Relaxed surfaces of BaLaSbTe (R3m)

Miller indices refer to the conventional cell with roughly a = 4.7 Å, c = 23.9 Å. A slab's termination, or an adsorbate's site, needn't be the most stable one. Unless it was free, the lattice is the bulk crystal's, which may come from another functional.

A (10-14) slab (5 Ba, 5 La, 5 Sb and 5 Te atoms), relaxed in r2SCAN with the first 4 atoms held:
20
Lattice="4.7846 0 0 0 9.7109 0 0 0 29.6475" pbc="T T F"
Sb 0 0.202 14.715
Ba 2.392 7.366 14.798
La 2.392 2.376 14.891
Te 0 4.744 14.932
Sb 0 5.217 7.915
Ba 2.392 2.681 7.971
Te 0 0.028 8.12
La 2.392 7.341 8.215
La 0 0.027 11.441
Ba 0 4.994 11.369
Sb 2.392 7.559 11.375
Te 2.392 2.386 11.528
Ba 0 0.028 18.196
Sb 2.392 2.555 18.171
La 0 4.701 18.291
Te 2.392 7.093 18.3
La 2.392 7.116 21.461
Ba 2.392 2.407 21.633
Sb 0 4.987 21.556
Te 0 9.432 21.751

A (11-20) slab (7 Ba, 7 La, 7 Sb and 7 Te atoms), relaxed in r2SCAN:
28
Lattice="8.2872 0 0 2.7624 7.9862 0 0 0 30.1538" pbc="T T F"
Ba 0.027 0.036 7.914
Sb 2.882 2.222 7.863
Te 8.159 5.722 7.933
La 5.49 3.887 8.233
Ba 4.14 0.009 10.22
La 1.395 3.847 10.164
Sb 6.939 2.076 10.285
Te 4.101 5.834 10.298
Ba 0.005 0.007 12.724
Sb 2.768 2.165 12.683
La 5.526 3.819 12.725
Te 8.282 5.752 12.679
Ba 4.14 0 15.077
Sb 6.902 2.146 15.077
La 1.39 3.849 15.077
Te 4.161 5.746 15.077
Ba 0.005 0.007 17.43
La 5.526 3.819 17.429
Sb 2.768 2.165 17.471
Te 8.282 5.752 17.475
Ba 4.14 0.009 19.934
Sb 6.939 2.076 19.868
Te 4.101 5.834 19.856
La 1.395 3.847 19.99
La 5.49 3.887 21.921
Ba 0.027 0.036 22.24
Te 8.159 5.722 22.221
Sb 2.882 2.222 22.291

A (10-17) slab (12 Ba, 12 La, 12 Sb and 12 Te atoms), relaxed in r2SCAN with the first 24 atoms held:
48
Lattice="9.5692 0 0 -2.3923 12.5402 0 0 0 31.633" pbc="T T F"
Ba 0 0.009 12.336
Ba 4.785 0.009 12.336
Te 0 10.063 13.178
Te 4.785 10.063 13.178
La 2.392 7.773 13.782
La 7.177 7.773 13.782
Sb 0 5.633 14.203
Sb 4.785 5.633 14.203
Ba 2.392 3.204 14.975
Ba 7.177 3.204 14.975
Te 0 0.718 15.816
Te 4.785 0.718 15.816
La 0 10.967 16.421
La 4.785 10.967 16.421
Sb 2.392 8.828 16.842
Sb 7.177 8.828 16.842
Ba 0 6.399 17.614
Ba 4.785 6.399 17.614
Te 2.392 3.912 18.455
Te 7.177 3.912 18.455
La 0 1.622 19.06
La 4.785 1.622 19.06
Sb 0 12.023 19.481
Sb 4.785 12.023 19.481
Te -0.004 3.4 7.969
La 2.212 1.233 8.685
La 7.359 1.227 8.682
Sb 2.389 11.853 8.869
Sb 7.183 11.614 8.989
Ba 0.045 9.304 9.699
Ba 4.738 9.331 9.713
Te 2.421 6.869 10.537
Te 7.146 6.898 10.537
La -0.008 4.603 11.002
La 4.793 4.7 11.269
Sb 2.432 2.488 11.567
Sb 7.138 2.479 11.567
Ba 7.172 9.538 20.186
Ba 2.397 9.593 20.487
Te -0.033 7.064 21.065
Te 4.819 7.053 21.055
La 7.195 4.84 21.472
La 2.373 4.861 21.475
Sb 0.01 2.788 22.111
Sb 4.775 2.879 22.067
Ba 2.531 0.477 22.866
Ba 7.038 0.486 22.863
Te 2.398 10.763 23.65

A (21-34) slab (7 Ba, 7 La, 7 Sb and 7 Te atoms), relaxed in r2SCAN with the first 12 atoms held:
28
Lattice="8.4504 0 0 2.709 12.3656 0 0 0 24.9876" pbc="T T F"
Sb 2.942 4.909 10.93
La 4.085 1.882 11.009
Ba 9.819 8.031 10.967
Te 8.161 11.171 11.027
Sb 4.296 9.241 12.446
Te 6.807 3.137 12.542
La 5.439 6.214 12.524
Ba 2.723 12.363 12.482
Sb 2.942 1.207 13.961
Ba 1.369 4.328 13.998
La 6.794 10.545 14.039
Te 8.161 7.469 14.057
Sb 3.054 8.531 7.935
Ba 9.948 11.737 8.014
Te 5.529 2.635 8.088
La 4.341 5.707 8.275
Sb 1.572 0.582 9.444
Ba 8.453 3.671 9.46
Te 6.878 6.877 9.613
La 5.341 9.918 9.601
La 5.586 2.535 15.345
Sb 4.24 5.465 15.443
Ba 2.756 8.69 15.514
Te 9.546 11.87 15.539
La 6.646 6.795 16.754
Ba 1.303 0.547 16.927
Sb 5.649 9.758 16.931
Te 8.025 3.785 17.03
